Relaxed structures from a DFT study of the reaction F* + BF2* → BF3 (ligand's removal by a reducing agent's fragment; following BF3 → BF2* + F*; the grafted B is bonded to one Ir of the surface) on bare Ir(111)

They can include metastable forms and reference structures, such as a clean host or a free molecule. Learned potentials proposed many of the starting structures, and made any amorphous part.

A slab (BF3Ir64), relaxed in r2SCAN+rVV10 with the first 32 atoms held:
68
Lattice="10.8437 0 0 -5.4218 9.3909 0 0 0 22.5" pbc="T T F"
Ir 0 1.565 6
Ir 2.711 1.565 6
Ir 5.422 1.565 6
Ir 8.133 1.565 6
Ir -1.355 3.913 6
Ir 1.355 3.913 6
Ir 4.066 3.913 6
Ir 6.777 3.913 6
Ir -2.711 6.261 6
Ir 0 6.261 6
Ir 2.711 6.261 6
Ir 5.422 6.261 6
Ir -4.066 8.608 6
Ir -1.355 8.608 6
Ir 1.355 8.608 6
Ir 4.066 8.608 6
Ir 1.355 0.783 8.213
Ir 4.066 0.783 8.213
Ir 6.777 0.783 8.213
Ir 9.488 0.783 8.213
Ir 0 3.13 8.213
Ir 2.711 3.13 8.213
Ir 5.422 3.13 8.213
Ir 8.133 3.13 8.213
Ir -1.356 5.478 8.213
Ir 1.355 5.478 8.213
Ir 4.066 5.478 8.213
Ir 6.777 5.478 8.213
Ir -2.711 7.826 8.213
Ir 0 7.826 8.213
Ir 2.711 7.826 8.213
Ir 5.422 7.826 8.213
Ir -0.006 0.009 10.393
Ir 2.71 0.003 10.386
Ir 5.417 0.003 10.386
Ir 8.132 0.008 10.393
Ir -1.358 2.358 10.393
Ir 1.349 2.354 10.392
Ir 4.063 2.365 10.419
Ir 6.778 2.354 10.391
Ir -2.709 4.694 10.392
Ir -0.006 4.694 10.391
Ir 2.716 4.687 10.425
Ir 5.413 4.687 10.425
Ir -1.359 7.038 10.386
Ir 1.348 7.037 10.39
Ir 4.064 7.042 10.391
Ir 6.779 7.036 10.39
Ir 2.698 1.544 12.56
Ir 5.433 1.546 12.562
Ir 0.003 1.555 12.566
Ir 8.128 1.553 12.565
Ir 1.339 3.908 12.566
Ir 4.066 3.913 12.627
Ir 6.793 3.906 12.566
Ir -2.713 6.27 12.563
Ir 0.002 6.27 12.564
Ir 2.704 6.284 12.562
Ir 5.428 6.285 12.563
Ir -4.065 8.606 12.566
Ir -1.355 8.608 12.564
Ir 1.353 8.606 12.567
Ir 4.066 8.607 12.568
Ir -1.356 3.913 12.692
F 4.064 3.918 14.57
B -1.365 3.91 14.754
F -1.353 2.785 15.46
F -1.386 5.031 15.464

A slab (BF3Ir64), relaxed in r2SCAN+rVV10 with the first 32 atoms held:
68
Lattice="10.8437 0 0 -5.4218 9.3909 0 0 0 22.5" pbc="T T F"
Ir 0 1.565 6
Ir 2.711 1.565 6
Ir 5.422 1.565 6
Ir 8.133 1.565 6
Ir -1.355 3.913 6
Ir 1.355 3.913 6
Ir 4.066 3.913 6
Ir 6.777 3.913 6
Ir -2.711 6.261 6
Ir 0 6.261 6
Ir 2.711 6.261 6
Ir 5.422 6.261 6
Ir -4.066 8.608 6
Ir -1.355 8.608 6
Ir 1.355 8.608 6
Ir 4.066 8.608 6
Ir 1.355 0.783 8.213
Ir 4.066 0.783 8.213
Ir 6.777 0.783 8.213
Ir 9.488 0.783 8.213
Ir 0 3.13 8.213
Ir 2.711 3.13 8.213
Ir 5.422 3.13 8.213
Ir 8.133 3.13 8.213
Ir -1.356 5.478 8.213
Ir 1.355 5.478 8.213
Ir 4.066 5.478 8.213
Ir 6.777 5.478 8.213
Ir -2.711 7.826 8.213
Ir 0 7.826 8.213
Ir 2.711 7.826 8.213
Ir 5.422 7.826 8.213
Ir -0.005 0.009 10.392
Ir 2.71 0.003 10.386
Ir 5.417 0.003 10.386
Ir 8.132 0.008 10.393
Ir -1.358 2.356 10.393
Ir 1.349 2.354 10.393
Ir 4.063 2.366 10.419
Ir 6.778 2.354 10.392
Ir -2.709 4.694 10.392
Ir -0.007 4.694 10.391
Ir 2.716 4.688 10.423
Ir 5.413 4.688 10.423
Ir -1.359 7.039 10.385
Ir 1.347 7.037 10.391
Ir 4.063 7.044 10.391
Ir 6.78 7.037 10.391
Ir 2.698 1.544 12.56
Ir 5.434 1.545 12.562
Ir 0.002 1.559 12.568
Ir 8.13 1.558 12.568
Ir 1.343 3.907 12.561
Ir 4.066 3.914 12.627
Ir 6.789 3.907 12.561
Ir -2.715 6.271 12.565
Ir 0.002 6.271 12.567
Ir 2.704 6.285 12.562
Ir 5.428 6.286 12.563
Ir -4.065 8.608 12.566
Ir -1.355 8.609 12.564
Ir 1.354 8.608 12.566
Ir 4.066 8.608 12.568
Ir -1.356 3.916 12.687
F 4.064 3.918 14.567
B -1.363 3.936 14.748
F -0.25 3.82 15.461
F 8.361 4.066 15.45

A slab (BF3Ir64), relaxed in r2SCAN+rVV10 with the first 32 atoms held:
68
Lattice="10.8437 0 0 -5.4218 9.3909 0 0 0 22.5" pbc="T T F"
Ir 0 1.565 6
Ir 2.711 1.565 6
Ir 5.422 1.565 6
Ir 8.133 1.565 6
Ir -1.356 3.913 6
Ir 1.356 3.913 6
Ir 4.066 3.913 6
Ir 6.777 3.913 6
Ir -2.711 6.261 6
Ir 0 6.261 6
Ir 2.711 6.261 6
Ir 5.422 6.261 6
Ir -4.066 8.608 6
Ir -1.356 8.608 6
Ir 1.356 8.608 6
Ir 4.066 8.608 6
Ir 1.356 0.783 8.214
Ir 4.066 0.783 8.214
Ir 6.777 0.783 8.214
Ir 9.488 0.783 8.214
Ir 0 3.13 8.214
Ir 2.711 3.13 8.214
Ir 5.422 3.13 8.214
Ir 8.133 3.13 8.214
Ir -1.356 5.478 8.214
Ir 1.356 5.478 8.214
Ir 4.066 5.478 8.214
Ir 6.777 5.478 8.214
Ir -2.711 7.826 8.214
Ir 0 7.826 8.214
Ir 2.711 7.826 8.214
Ir 5.422 7.826 8.214
Ir 0 0.009 10.388
Ir 2.708 0.004 10.39
Ir 5.413 0.006 10.391
Ir 8.128 0 10.387
Ir -1.352 2.348 10.394
Ir 1.359 2.346 10.402
Ir 4.057 2.341 10.396
Ir 6.767 2.345 10.398
Ir -2.687 4.678 10.435
Ir 0.001 4.697 10.382
Ir 2.68 4.672 10.438
Ir 5.412 4.685 10.395
Ir 1.354 7.047 10.386
Ir 4.063 7.035 10.383
Ir 6.775 7.043 10.387
Ir -1.363 7.054 10.394
Ir -0.008 1.503 12.543
Ir -0.003 6.306 12.548
Ir 5.429 1.563 12.573
Ir 8.125 1.556 12.565
Ir -1.359 3.937 12.593
Ir 1.351 3.941 12.596
Ir 4.078 3.92 12.569
Ir 6.773 3.91 12.572
Ir -2.721 6.266 12.568
Ir 2.717 6.273 12.565
Ir 5.422 6.261 12.566
Ir -4.072 8.588 12.563
Ir -1.358 8.61 12.57
Ir 1.363 8.613 12.567
Ir 4.061 8.595 12.564
Ir 2.715 1.556 12.684
F 0.06 3.702 14.302
B 2.667 1.592 14.746
F 1.86 0.808 15.45
F 3.443 2.4 15.459

A slab (BF3Ir64), relaxed in r2SCAN+rVV10 with the first 32 atoms held:
68
Lattice="10.8437 0 0 -5.4218 9.3909 0 0 0 22.5" pbc="T T F"
Ir 0 1.565 6
Ir 2.711 1.565 6
Ir 5.422 1.565 6
Ir 8.133 1.565 6
Ir -1.355 3.913 6
Ir 1.355 3.913 6
Ir 4.066 3.913 6
Ir 6.777 3.913 6
Ir -2.711 6.261 6
Ir 0 6.261 6
Ir 2.711 6.261 6
Ir 5.422 6.261 6
Ir -4.066 8.608 6
Ir -1.355 8.608 6
Ir 1.355 8.608 6
Ir 4.066 8.608 6
Ir 1.355 0.783 8.213
Ir 4.066 0.783 8.213
Ir 6.777 0.783 8.213
Ir 9.488 0.783 8.213
Ir 0 3.13 8.213
Ir 2.711 3.13 8.213
Ir 5.422 3.13 8.213
Ir 8.133 3.13 8.213
Ir -1.356 5.478 8.213
Ir 1.355 5.478 8.213
Ir 4.066 5.478 8.213
Ir 6.777 5.478 8.213
Ir -2.711 7.826 8.213
Ir 0 7.826 8.213
Ir 2.711 7.826 8.213
Ir 5.422 7.826 8.213
Ir 0 0.009 10.396
Ir 2.706 0.019 10.422
Ir 5.417 0.002 10.391
Ir 8.13 0 10.388
Ir 4.044 2.343 10.42
Ir 6.772 2.35 10.386
Ir -1.351 2.352 10.386
Ir 1.363 2.35 10.424
Ir -2.707 4.695 10.39
Ir -0.001 4.692 10.386
Ir 2.7 4.691 10.396
Ir 5.409 4.692 10.392
Ir -4.066 7.046 10.387
Ir -1.354 7.039 10.393
Ir 1.353 7.039 10.39
Ir 4.059 7.04 10.394
Ir -0.03 1.553 12.563
Ir 2.716 1.558 12.626
Ir 5.445 1.56 12.562
Ir 8.13 1.566 12.564
Ir -1.361 3.913 12.563
Ir 4.09 3.936 12.561
Ir 6.783 3.914 12.565
Ir -2.711 6.259 12.567
Ir 0 6.259 12.568
Ir 2.714 6.271 12.567
Ir 5.429 6.261 12.567
Ir -4.079 8.587 12.562
Ir -1.34 8.59 12.563
Ir 1.358 8.608 12.566
Ir 4.066 8.606 12.568
Ir 1.354 3.927 12.665
F 2.681 1.598 14.589
B 1.479 3.723 14.736
F 0.5 3.169 15.436
F 2.471 4.27 15.425
